Relaxed structures from a DFT study of an N vacancy near the interface of Si3N4 on the polar faces of GaN

They can include metastable forms and reference structures, such as a clean host or a free molecule. Learned potentials proposed many of the starting structures, and made any amorphous part.

A periodic cell (Ga75H21N145Si50, charge +2, net moment 1 μB), relaxed in r2SCAN:
291
Lattice="11.4786 0 0 -0.4415 11.4701 0 -0.2932 -0.2245 23.9293" pbc="T T T"
H 7.236 10.303 0.024
N 10.157 1.228 0.446
N 0.029 6.623 0.549
N 9.181 4.397 0.687
N 6.989 1.962 0.806
N 3.835 2.709 0.839
N 0.759 3.56 0.837
N 6.126 4.978 0.762
N 2.163 8.853 0.829
N 10.533 9.63 0.787
N 4.299 11.089 0.783
N 1.682 0.428 0.855
N 3.054 5.771 0.879
N 8.299 7.35 0.933
N 5.259 8.076 0.891
N 7.413 10.402 1.014
Ga 8.737 2.492 1.236
Ga 1.781 7.026 1.349
Ga 10.13 7.831 1.331
Ga 9.226 10.972 1.301
Ga 6.521 0.27 1.438
Ga 3.373 0.898 1.446
Ga 0.396 1.676 1.35
Ga 5.685 3.169 1.395
Ga 10.947 4.866 1.406
Ga 7.84 5.55 1.445
Ga 4.753 6.258 1.4
Ga 0.837 10.177 1.373
Ga 2.578 4.075 1.456
Ga 6.991 8.614 1.546
Ga 3.913 9.337 1.483
N 0.35 1.732 3.34
N 8.793 2.493 3.269
N 10.964 4.819 3.337
N 10.099 7.837 3.321
N 9.215 10.93 3.3
N 6.529 0.189 3.401
N 3.469 0.94 3.406
N 5.648 3.252 3.365
N 2.566 3.994 3.406
N 7.868 5.536 3.377
N 4.812 6.312 3.381
N 1.693 7.085 3.352
N 3.902 9.359 3.41
N 0.808 10.116 3.365
N 6.994 8.609 3.462
Ga 7.007 1.989 3.942
Ga 10.525 9.647 3.942
Ga 1.679 0.446 3.974
Ga 10.087 1.23 3.983
Ga 3.897 2.726 4.015
Ga 0.803 3.496 3.984
Ga 9.206 4.253 3.963
Ga 6.091 5.018 4.003
Ga 3.025 5.796 3.962
Ga -0.044 6.582 3.972
Ga 8.329 7.321 3.97
Ga 5.218 8.078 4.043
Ga 2.12 8.859 4.01
Ga 7.45 10.426 3.993
Ga 4.34 11.153 4.045
N 7.003 1.979 5.925
N 9.211 4.262 5.927
N 3.018 5.797 5.941
N 1.68 0.441 5.964
N 10.091 1.206 5.962
N 3.895 2.734 5.974
N 0.808 3.497 5.95
N 6.105 5.022 5.954
N -0.059 6.558 5.964
N 8.319 7.327 5.955
N 5.22 8.09 5.988
N 2.123 8.871 5.971
N 10.522 9.625 5.96
N 7.455 10.409 5.96
N 4.341 11.153 5.997
Ga 10.09 7.836 6.396
Ga 7.87 5.521 6.536
Ga 6.555 0.206 6.59
Ga 3.445 0.958 6.607
Ga 0.378 1.72 6.614
Ga 8.755 2.477 6.57
Ga 5.666 3.231 6.577
Ga 2.576 4.014 6.587
Ga 10.973 4.755 6.567
Ga 4.78 6.292 6.582
Ga 1.727 7.082 6.571
Ga 6.986 8.632 6.553
Ga 3.891 9.371 6.601
Ga 0.81 10.142 6.614
Ga 9.207 10.904 6.607
N 8.75 2.496 8.53
N 5.665 3.231 8.533
N 10.983 4.774 8.526
N 7.876 5.549 8.481
N 4.788 6.29 8.537
N 1.715 7.099 8.521
N 7.001 8.636 8.506
N 3.885 9.358 8.546
N 6.553 0.188 8.559
N 3.453 0.964 8.569
N 0.385 1.719 8.598
N 2.574 4.018 8.554
N 0.809 10.137 8.602
N 9.216 10.897 8.583
Ga 9.197 4.288 9.133
Ga 8.187 7.301 9.141
Ga 5.209 8.083 9.142
Ga 10.075 1.264 9.207
Ga 6.984 1.975 9.191
Ga 3.9 2.749 9.219
Ga 6.103 4.998 9.16
Ga 3.03 5.786 9.201
Ga 0.046 6.487 9.162
Ga 2.142 8.862 9.245
Ga 7.437 10.406 9.213
Ga 4.324 11.141 9.181
Ga 1.737 0.471 9.293
Ga 0.849 3.492 9.253
Ga 10.614 9.962 9.457
N 9.198 4.347 11.045
N -0.067 6.651 11.036
N 8.365 7.392 11.009
N 10.059 1.247 11.14
N 6.145 4.992 11.102
N 3.003 5.808 11.139
N 5.253 8.051 11.069
N 4.277 11.098 11.113
N 6.992 1.968 11.153
N 3.897 2.764 11.168
N 0.827 3.534 11.238
N 2.151 8.841 11.187
N 7.433 10.405 11.169
N 1.716 0.432 11.261
N 10.56 9.78 11.376
Ga 6.468 0.17 11.729
Ga 8.766 2.572 11.707
Ga 10.955 4.862 11.669
Ga 7.872 5.617 11.727
Ga 4.799 6.256 11.714
Ga 10.099 7.915 11.738
Ga 6.994 8.605 11.713
Ga 5.666 3.22 11.791
Ga 1.691 7.062 11.829
Ga 3.945 9.291 11.768
Ga 3.491 0.973 11.876
Ga 0.351 1.714 11.865
Ga 2.609 4.055 11.938
Ga 9.094 11.039 11.948
Ga 0.975 10.122 12.07
H 3.7 1.105 13.444
H 0.21 1.5 13.395
N 8.954 2.957 13.549
N 6.11 0.013 13.556
N 10.803 5.208 13.58
N 8.095 5.783 13.623
N 5.021 6.102 13.599
N 10.003 7.825 13.619
N 6.991 8.276 13.581
N 1.404 7.135 13.732
N 4.068 8.685 13.74
N 2.957 4.283 13.798
N 9.039 -0.009 13.941
N 5.586 3.135 13.866
H -0.005 4.542 14.01
N 1.578 9.819 13.967
H 6.557 3.388 14.087
Si 9.159 4.577 14.088
H 4.272 9.618 14.136
Si 8.408 7.426 14.156
Si 5.502 7.608 14.201
Si -0.211 6.843 14.274
Si 4.561 4.651 14.365
H 0.456 2.655 14.459
Si 2.395 8.335 14.492
H 9.337 10.971 14.507
Si 5.619 1.338 14.606
Si 6.966 11.177 14.631
Si 8.847 1.727 14.725
N 0.554 3.41 15.14
N 7.274 1.377 15.29
Si 2.18 3.907 15.271
Si 0.899 10.601 15.264
N 1.525 0.808 15.505
N 9.211 4.33 15.748
N 10.672 10.644 15.677
N 3.377 2.738 15.842
N 4.665 0.459 15.905
N 10.111 1.839 15.908
N 5.701 7.648 15.904
N 8.475 7.861 15.853
N 6.595 10.169 15.927
N -0.384 6.79 16.013
N 4.715 4.832 16.089
Si 10.625 3.462 16.179
N 2.811 8.038 16.167
Si -0.096 0.802 16.293
Si 3.025 1.178 16.281
H 9.04 5.108 16.373
N 1.958 5.258 16.393
Si 7.045 8.585 16.451
Si 9.808 7.582 16.905
Si 4.382 7.923 16.906
N 1.29 10.019 16.893
Si 5.276 10.861 16.929
Si 4.544 3.34 16.987
H 6.441 2.07 17.084
Si 3.45 5.392 17.207
Si 0.507 5.75 17.159
Si -0.363 10.191 17.302
N 4.25 9.573 17.528
N 11.083 4.208 17.616
Si 2.514 9.164 17.611
N 5.699 2.359 17.726
H 6.813 6.038 17.839
N 2.594 1.35 17.925
N 10.303 8.91 17.943
N -0.14 0.31 18.006
N 9.4 6.426 18.087
N 4.068 6.695 18.103
N 6.856 0.114 18.176
N 3.495 3.998 18.197
N 7.089 8.761 18.157
H 2.056 0.605 18.342
N 0.608 6.746 18.589
H 8.735 2.136 18.679
Si 7.928 5.983 18.798
Si 2.674 2.726 18.939
Si 7.375 10.355 18.888
N 9.65 2.199 19.119
Si 10.066 3.88 19.058
Si 5.913 1.267 19.16
N 8.36 4.418 19.339
N 2.111 8.845 19.339
Si 10.364 0.678 19.422
Si 10.569 6.505 19.375
N 8.983 10.665 19.506
Si 6.505 8.116 19.725
Si 10.112 9.289 19.651
Si 4.28 6.27 19.831
Si 1.609 7.263 19.945
N 4.98 -0.078 19.956
N 1.302 3.021 19.969
N 3.821 2.289 20.116
N 10.934 4.972 20.08
N 5.431 4.894 20.172
N 2.568 5.854 20.274
N 7.501 6.852 20.251
N 9.9 7.763 20.321
N 4.897 7.916 20.276
N 6.644 9.745 20.323
N 6.406 2.464 20.376
Si 7.118 4.03 20.437
N 2.144 0.312 20.507
Si 1.131 4.648 20.615
N -0.026 9.881 20.603
Si 1.719 10.058 20.588
Si 3.778 0.731 20.796
Si 4.899 3.359 20.758
Si 4.783 9.725 20.808
N 10.991 0.929 21.137
Si 1.132 1.59 21.054
H -0.386 10.693 21.12
Si 8.694 7.365 21.474
H 0.166 8.228 21.526
N 0.706 7.363 21.567
N 3.138 9.867 21.683
Si 7.262 10.085 21.922
N 8.364 0.277 22.147
N 7.363 4.297 22.178
N 0.778 4.823 22.327
N 8.207 8.736 22.335
N 4.514 3.631 22.416
N 9.547 6.02 22.369
N 5.532 10.137 22.413
H 7.558 0.826 22.468
N 4.078 0.932 22.475
Si 9.803 1.253 22.489
N 1.673 2.29 22.542
N 10.12 3.027 22.523
H 5.491 6.122 22.568
Si -0.163 6.23 22.642
Si 8.968 4.39 22.833
Si 5.784 4.721 22.935
Si 3.426 2.399 23.042
Si 0.38 3.344 23.039
Si 4.051 10.82 22.956
H 1.928 8.629 23.735
H 10.166 9.386 23.694
H 7.953 7.285 23.85
H 5.005 7.91 23.8

A periodic cell (Ga75H21N145Si50, charge +3), relaxed in r2SCAN:
291
Lattice="11.4786 0 0 -0.4415 11.4701 0 -0.2932 -0.2245 23.9293" pbc="T T T"
H 7.259 10.285 0.028
N 10.159 1.224 0.446
N 0.028 6.626 0.545
N 9.18 4.397 0.687
N 6.989 1.959 0.798
N 3.837 2.71 0.838
N 0.757 3.562 0.839
N 6.127 4.976 0.763
N 2.163 8.855 0.833
N 10.536 9.63 0.786
N 4.297 11.088 0.782
N 1.68 0.434 0.899
N 3.048 5.772 0.913
N 8.298 7.348 0.931
N 5.262 8.077 0.892
N 7.418 10.396 1.018
Ga 8.735 2.491 1.254
Ga 10.124 7.835 1.35
Ga 9.231 10.964 1.329
Ga 6.53 0.264 1.45
Ga 0.378 1.689 1.373
Ga 5.691 3.168 1.411
Ga 10.943 4.87 1.424
Ga 4.768 6.264 1.415
Ga 1.762 7.039 1.378
Ga 0.829 10.162 1.399
Ga 3.391 0.901 1.468
Ga 2.571 4.058 1.474
Ga 7.843 5.554 1.463
Ga 3.916 9.334 1.495
Ga 6.997 8.609 1.567
N 0.351 1.733 3.342
N 8.793 2.491 3.268
N 10.963 4.824 3.343
N 10.101 7.836 3.314
N 9.222 10.922 3.312
N 6.53 0.188 3.401
N 3.467 0.94 3.411
N 5.65 3.251 3.367
N 2.566 3.997 3.409
N 7.87 5.54 3.383
N 4.806 6.31 3.379
N 1.686 7.083 3.356
N 3.905 9.358 3.412
N 0.804 10.116 3.372
N 7 8.603 3.472
Ga 1.676 0.444 3.997
Ga 10.085 1.224 3.997
Ga 7.008 1.986 3.96
Ga 3.9 2.728 4.03
Ga 0.797 3.502 4
Ga 9.204 4.254 3.978
Ga 6.096 5.02 4.016
Ga 3.02 5.8 3.987
Ga -0.062 6.593 4.014
Ga 8.348 7.324 4.013
Ga 2.123 8.859 4.024
Ga 10.521 9.625 3.991
Ga 7.452 10.42 4.009
Ga 5.224 8.078 4.057
Ga 4.344 11.149 4.058
N 7.003 1.979 5.93
N 9.21 4.259 5.93
N 3.016 5.799 5.948
N 1.68 0.442 5.969
N 10.093 1.205 5.963
N 3.895 2.735 5.978
N 0.808 3.498 5.954
N 6.104 5.024 5.958
N -0.07 6.567 5.973
N 8.338 7.328 5.968
N 5.224 8.088 5.991
N 2.127 8.87 5.973
N 10.52 9.601 5.983
N 7.454 10.408 5.963
N 4.341 11.153 6
Ga 6.557 0.203 6.597
Ga 3.443 0.957 6.618
Ga 0.377 1.722 6.626
Ga 8.758 2.477 6.579
Ga 5.668 3.234 6.588
Ga 2.573 4.017 6.598
Ga 10.973 4.765 6.581
Ga 7.873 5.529 6.551
Ga 4.779 6.293 6.596
Ga 1.714 7.081 6.586
Ga 10.089 7.824 6.625
Ga 6.998 8.622 6.565
Ga 3.894 9.366 6.609
Ga 0.805 10.137 6.623
Ga 9.213 10.896 6.611
N 8.754 2.49 8.533
N 5.667 3.238 8.542
N 10.981 4.793 8.534
N 7.881 5.562 8.49
N 4.777 6.29 8.545
N 1.686 7.1 8.53
N 7.027 8.622 8.512
N 6.552 0.188 8.561
N 3.451 0.968 8.576
N 0.388 1.73 8.603
N 2.573 4.021 8.558
N 3.898 9.352 8.551
N 0.818 10.145 8.605
N 9.22 10.899 8.581
Ga 9.197 4.291 9.12
Ga -0.092 6.61 9.097
Ga 8.361 7.342 9.082
Ga 5.243 8.076 9.135
Ga 10.083 1.251 9.203
Ga 6.988 1.976 9.186
Ga 3.9 2.756 9.214
Ga 0.835 3.52 9.243
Ga 6.118 5.019 9.152
Ga 3.001 5.8 9.195
Ga 2.145 8.856 9.229
Ga 7.441 10.396 9.196
Ga 4.323 11.14 9.174
Ga 1.726 0.469 9.294
Ga 10.593 9.857 9.393
N 9.198 4.344 11.04
N -0.076 6.662 11.018
N 8.373 7.392 10.996
N 10.066 1.249 11.14
N 6.146 4.995 11.103
N 3.002 5.809 11.145
N 5.256 8.048 11.07
N 4.278 11.098 11.111
N 6.995 1.964 11.155
N 3.899 2.766 11.174
N 0.828 3.541 11.24
N 2.152 8.84 11.181
N 7.436 10.4 11.158
N 1.722 0.44 11.274
N 10.561 9.768 11.348
Ga 10.955 4.881 11.633
Ga 6.477 0.159 11.708
Ga 8.772 2.572 11.695
Ga 7.88 5.63 11.694
Ga 4.8 6.256 11.696
Ga 10.096 7.912 11.734
Ga 7.008 8.592 11.687
Ga 3.944 9.287 11.743
Ga 5.675 3.225 11.765
Ga 1.672 7.062 11.796
Ga 3.501 0.971 11.866
Ga 0.351 1.724 11.86
Ga 2.607 4.056 11.91
Ga 9.107 11.028 11.905
Ga 0.96 10.119 12.03
H 3.778 1.127 13.448
H 0.211 1.533 13.398
N 6.114 -0.01 13.542
N 8.945 2.956 13.546
N 10.794 5.211 13.566
N 8.086 5.787 13.612
N 5.014 6.101 13.598
N 10.002 7.827 13.626
N 6.989 8.283 13.578
N 1.408 7.116 13.728
N 4.063 8.679 13.736
N 2.972 4.271 13.813
N 9.038 -0.009 13.93
N 5.59 3.133 13.872
H -0.014 4.542 13.977
N 1.566 9.805 13.959
H 6.567 3.377 14.082
Si 9.152 4.579 14.069
Si 8.403 7.425 14.145
H 4.267 9.617 14.117
Si 5.501 7.616 14.187
Si -0.217 6.837 14.262
H 0.45 2.675 14.448
Si 4.592 4.645 14.365
Si 2.392 8.33 14.47
H 9.337 10.967 14.485
Si 5.619 1.324 14.56
Si 6.971 11.166 14.612
Si 8.842 1.718 14.706
N 0.547 3.418 15.147
N 7.265 1.366 15.276
Si 2.158 3.929 15.282
Si 0.889 10.591 15.25
N 1.522 0.8 15.496
N 9.205 4.342 15.739
N 10.665 10.644 15.674
N 4.661 0.476 15.893
N 10.099 1.842 15.907
N 3.341 2.761 15.864
N 5.699 7.645 15.899
N 8.472 7.855 15.853
N 6.592 10.168 15.922
N -0.382 6.79 16.012
N 4.728 4.83 16.094
Si 10.608 3.467 16.171
N 2.812 8.034 16.164
Si -0.106 0.805 16.279
Si 3.02 1.172 16.261
H 9.033 5.128 16.351
N 1.961 5.269 16.409
Si 7.043 8.583 16.441
Si 9.806 7.582 16.896
Si 4.384 7.923 16.898
N 1.283 10.017 16.888
Si 5.279 10.87 16.908
Si 4.554 3.343 16.983
H 6.44 2.062 17.074
Si 3.46 5.399 17.208
Si 0.495 5.755 17.156
Si -0.369 10.194 17.295
N 4.239 9.582 17.507
N 11.075 4.21 17.614
Si 2.504 9.162 17.601
N 5.691 2.34 17.716
H 6.814 6.036 17.837
N 2.594 1.347 17.913
N 10.3 8.911 17.941
N -0.139 0.313 18.003
N 9.404 6.435 18.096
N 4.073 6.7 18.104
N 6.847 0.111 18.171
N 3.501 3.995 18.194
N 7.084 8.762 18.152
H 1.995 0.625 18.291
N 0.607 6.744 18.594
H 8.747 2.133 18.655
Si 7.932 5.98 18.791
Si 2.675 2.715 18.936
Si 7.372 10.355 18.882
N 9.648 2.199 19.121
Si 10.066 3.877 19.053
Si 5.904 1.258 19.157
N 8.366 4.421 19.341
N 2.112 8.842 19.332
Si 10.365 0.68 19.42
Si 10.572 6.506 19.38
N 8.979 10.669 19.501
Si 10.107 9.299 19.638
Si 6.509 8.125 19.718
Si 4.285 6.275 19.829
Si 1.612 7.262 19.939
N 4.981 -0.087 19.956
N 1.316 3.018 19.976
N 3.838 2.279 20.096
N 10.947 4.97 20.077
N 5.434 4.895 20.157
N 7.512 6.861 20.248
N 2.573 5.854 20.273
N 9.892 7.769 20.325
N 4.902 7.916 20.275
N 6.646 9.749 20.322
N 6.406 2.468 20.357
Si 7.129 4.027 20.439
N 2.143 0.311 20.496
Si 1.145 4.646 20.621
N -0.028 9.875 20.6
Si 1.719 10.056 20.58
Si 3.777 0.725 20.794
Si 4.899 3.361 20.752
Si 4.784 9.722 20.812
N 10.988 0.923 21.137
Si 1.128 1.582 21.057
H -0.394 10.679 21.13
N 0.686 7.355 21.548
Si 8.691 7.362 21.491
H 0.167 8.233 21.525
N 3.133 9.866 21.678
Si 7.259 10.092 21.924
N 8.36 0.28 22.151
N 7.362 4.292 22.174
N 0.783 4.82 22.33
N 8.201 8.738 22.333
N 4.511 3.629 22.408
N 9.549 6.013 22.362
N 5.528 10.137 22.409
H 7.562 0.816 22.517
N 4.076 0.93 22.469
Si 9.801 1.248 22.504
N 1.669 2.277 22.548
N 10.122 3.025 22.519
H 5.489 6.111 22.558
Si -0.166 6.225 22.657
Si 8.966 4.383 22.843
Si 5.785 4.716 22.944
Si 3.429 2.394 23.048
Si 0.375 3.339 23.046
Si 4.05 10.819 22.964
H 1.925 8.631 23.74
H 10.17 9.392 23.694
H 5.015 7.912 23.802
H 7.944 7.28 23.85

A periodic cell (Ga75H21N145Si50, charge +3), relaxed in r2SCAN:
291
Lattice="11.4786 0 0 -0.4415 11.4701 0 -0.2932 -0.2245 23.9293" pbc="T T T"
H 7.208 10.316 0.02
N 10.156 1.23 0.442
N 0.028 6.622 0.554
N 9.181 4.395 0.684
N 6.989 1.964 0.81
N 3.835 2.71 0.837
N 0.759 3.557 0.835
N 6.125 4.978 0.758
N 2.164 8.853 0.817
N 10.531 9.628 0.788
N 4.299 11.09 0.783
N 1.682 0.431 0.851
N 3.055 5.768 0.878
N 8.3 7.351 0.94
N 5.256 8.076 0.884
N 7.407 10.405 1.008
Ga 8.737 2.491 1.226
Ga 0.395 1.675 1.342
Ga 1.786 7.026 1.333
Ga 10.132 7.828 1.328
Ga 9.219 10.976 1.281
Ga 6.517 0.273 1.436
Ga 3.374 0.9 1.439
Ga 5.683 3.171 1.387
Ga 2.577 4.072 1.448
Ga 10.947 4.861 1.395
Ga 7.838 5.545 1.433
Ga 4.755 6.258 1.391
Ga 0.841 10.178 1.352
Ga 6.985 8.619 1.531
Ga 3.911 9.338 1.475
N 0.349 1.729 3.338
N 8.791 2.495 3.268
N 10.963 4.811 3.332
N 1.702 7.087 3.344
N 10.097 7.838 3.348
N 9.207 10.938 3.286
N 6.527 0.19 3.401
N 3.469 0.941 3.403
N 5.646 3.251 3.362
N 2.565 3.993 3.403
N 7.865 5.529 3.369
N 4.815 6.313 3.377
N 3.899 9.361 3.406
N 0.815 10.118 3.351
N 6.984 8.615 3.453
Ga 7.006 1.99 3.933
Ga 3.03 5.793 3.95
Ga -0.024 6.563 3.939
Ga 8.299 7.314 3.935
Ga 10.529 9.678 3.9
Ga 1.682 0.447 3.963
Ga 10.084 1.234 3.975
Ga 3.896 2.725 4.007
Ga 0.805 3.49 3.976
Ga 9.204 4.25 3.954
Ga 6.087 5.014 3.994
Ga 5.21 8.079 4.034
Ga 2.119 8.861 3.999
Ga 7.447 10.429 3.984
Ga 4.339 11.153 4.038
N 7.003 1.978 5.922
N 0.808 3.494 5.948
N 9.211 4.264 5.925
N 3.02 5.794 5.938
N 8.307 7.326 5.948
N 10.525 9.647 5.939
N 1.681 0.438 5.962
N 10.089 1.207 5.962
N 3.895 2.733 5.97
N 6.106 5.021 5.95
N -0.051 6.552 5.959
N 5.216 8.091 5.984
N 2.119 8.871 5.968
N 7.456 10.409 5.958
N 4.342 11.152 5.994
Ga 10.092 7.846 6.139
Ga 7.869 5.516 6.522
Ga 6.978 8.638 6.541
Ga 6.554 0.207 6.585
Ga 3.446 0.957 6.598
Ga 0.378 1.716 6.604
Ga 8.752 2.477 6.563
Ga 5.665 3.227 6.566
Ga 2.577 4.011 6.579
Ga 10.973 4.749 6.554
Ga 4.783 6.291 6.571
Ga 1.736 7.082 6.558
Ga 3.887 9.374 6.593
Ga 0.811 10.142 6.608
Ga 9.204 10.907 6.603
N 8.747 2.503 8.528
N 5.661 3.218 8.527
N 10.985 4.757 8.521
N 7.875 5.537 8.473
N 4.806 6.289 8.532
N 1.743 7.097 8.515
N 6.977 8.649 8.5
N 3.867 9.365 8.541
N 6.555 0.185 8.558
N 3.456 0.961 8.563
N 0.383 1.703 8.594
N 2.576 4.013 8.553
N 0.796 10.123 8.603
N 9.216 10.89 8.587
Ga 9.198 4.285 9.145
Ga 5.171 8.095 9.143
Ga 10.064 1.277 9.207
Ga 6.984 1.97 9.193
Ga 3.902 2.74 9.22
Ga 6.09 4.968 9.163
Ga 3.069 5.77 9.203
Ga 0.214 6.333 9.234
Ga 7.973 7.247 9.207
Ga 7.436 10.412 9.226
Ga 4.327 11.142 9.183
Ga 1.752 0.47 9.291
Ga 0.863 3.454 9.258
Ga 2.137 8.865 9.259
Ga 10.64 10.089 9.525
N -0.06 6.643 11.042
N 8.362 7.392 11.011
N 10.058 1.244 11.141
N 9.2 4.347 11.052
N 6.148 4.989 11.102
N 3.007 5.805 11.138
N 5.253 8.052 11.068
N 4.279 11.097 11.114
N 6.993 1.97 11.153
N 3.898 2.76 11.167
N 0.828 3.529 11.239
N 2.151 8.839 11.196
N 7.434 10.408 11.178
N 1.714 0.425 11.254
N 10.561 9.792 11.403
Ga 6.465 0.175 11.739
Ga 8.764 2.569 11.717
Ga 10.952 4.845 11.696
Ga 4.803 6.256 11.723
Ga 10.104 7.92 11.736
Ga 6.986 8.618 11.734
Ga 5.665 3.214 11.802
Ga 7.871 5.604 11.751
Ga 3.947 9.294 11.782
Ga 3.489 0.97 11.881
Ga 0.352 1.706 11.871
Ga 2.613 4.049 11.947
Ga 1.708 7.063 11.853
Ga 9.085 11.048 11.982
Ga 0.988 10.123 12.097
H 3.665 1.094 13.445
H 0.217 1.487 13.398
N 6.113 0.023 13.563
N 8.957 2.956 13.554
N 10.807 5.205 13.592
N 8.097 5.78 13.634
N 5.026 6.101 13.601
N 10.005 7.819 13.61
N 6.993 8.272 13.586
N 1.407 7.136 13.741
N 4.072 8.686 13.745
N 2.958 4.286 13.8
N 5.588 3.135 13.869
N 9.043 -0.01 13.952
H -0.005 4.537 14.031
N 1.584 9.819 13.975
H 6.559 3.389 14.09
Si 9.161 4.575 14.103
H 4.276 9.616 14.148
Si 8.411 7.427 14.165
Si 5.503 7.606 14.212
Si -0.208 6.842 14.283
Si 4.563 4.65 14.372
H 0.463 2.649 14.471
Si 2.4 8.335 14.506
H 9.343 10.971 14.523
Si 5.627 1.343 14.624
Si 6.968 11.18 14.641
Si 8.852 1.731 14.738
N 0.557 3.412 15.142
N 7.28 1.38 15.3
Si 2.183 3.908 15.278
Si 0.902 10.603 15.272
N 1.528 0.809 15.506
N 10.675 10.643 15.679
N 3.382 2.74 15.841
N 9.214 4.325 15.76
N 4.669 0.461 15.909
N 10.118 1.839 15.912
N 5.705 7.647 15.91
N 8.481 7.865 15.854
N 6.595 10.168 15.929
N -0.383 6.792 16.015
N 4.718 4.835 16.092
Si 10.631 3.461 16.189
N 2.816 8.038 16.173
Si -0.091 0.801 16.3
Si 3.028 1.18 16.285
H 9.038 5.1 16.388
N 1.96 5.261 16.393
Si 7.048 8.587 16.458
Si 9.811 7.583 16.912
Si 4.386 7.923 16.915
N 1.294 10.018 16.896
Si 5.279 10.861 16.938
Si 4.547 3.341 16.993
H 6.45 2.079 17.094
Si 3.451 5.394 17.211
Si 0.511 5.751 17.165
Si -0.361 10.19 17.308
N 4.253 9.573 17.532
N 11.09 4.21 17.622
Si 2.517 9.166 17.619
N 5.702 2.361 17.731
H 6.816 6.037 17.842
N 2.595 1.352 17.926
N 10.305 8.91 17.947
N -0.136 0.309 18.009
N 9.402 6.425 18.089
N 4.071 6.696 18.108
N 6.858 0.114 18.179
N 3.496 3.999 18.198
N 7.092 8.761 18.161
H 2.062 0.605 18.346
N 0.61 6.748 18.592
H 8.732 2.139 18.694
Si 7.93 5.982 18.802
Si 2.675 2.727 18.941
Si 7.378 10.356 18.893
N 9.654 2.2 19.119
Si 10.069 3.88 19.064
Si 5.914 1.266 19.164
N 8.363 4.418 19.342
N 2.113 8.846 19.343
Si 10.366 0.678 19.423
Si 10.571 6.506 19.378
N 8.985 10.666 19.508
Si 6.507 8.116 19.729
Si 10.114 9.29 19.656
Si 4.283 6.269 19.836
Si 1.611 7.263 19.95
N 4.982 -0.081 19.958
N 1.305 3.022 19.971
N 3.826 2.287 20.114
N 10.937 4.974 20.085
N 5.433 4.893 20.174
N 2.57 5.854 20.277
N 7.502 6.851 20.255
N 9.901 7.763 20.324
N 4.898 7.916 20.28
N 6.647 9.744 20.327
N 6.409 2.462 20.38
Si 7.12 4.029 20.438
N 2.147 0.312 20.507
Si 1.136 4.649 20.617
N -0.024 9.88 20.609
Si 1.72 10.058 20.592
Si 3.78 0.73 20.796
Si 4.901 3.357 20.758
Si 4.785 9.723 20.811
N 10.993 0.929 21.137
Si 1.135 1.589 21.054
H -0.384 10.694 21.125
Si 8.695 7.366 21.476
H 0.168 8.23 21.529
N 0.708 7.365 21.571
N 3.139 9.866 21.687
Si 7.266 10.084 21.924
N 8.366 0.278 22.144
N 7.363 4.298 22.178
N 0.781 4.824 22.331
N 8.209 8.735 22.343
H 7.555 0.831 22.446
N 4.513 3.632 22.415
N 9.548 6.021 22.373
N 5.535 10.136 22.417
N 4.08 0.933 22.476
Si 9.803 1.255 22.481
N 1.675 2.289 22.542
N 10.12 3.028 22.521
H 5.491 6.126 22.567
Si -0.163 6.23 22.639
Si 8.969 4.39 22.828
Si 5.783 4.723 22.928
Si 3.426 2.4 23.039
Si 0.381 3.343 23.035
Si 4.052 10.821 22.955
H 1.935 8.628 23.723
H 10.156 9.374 23.695
H 4.999 7.91 23.792
H 7.963 7.29 23.856
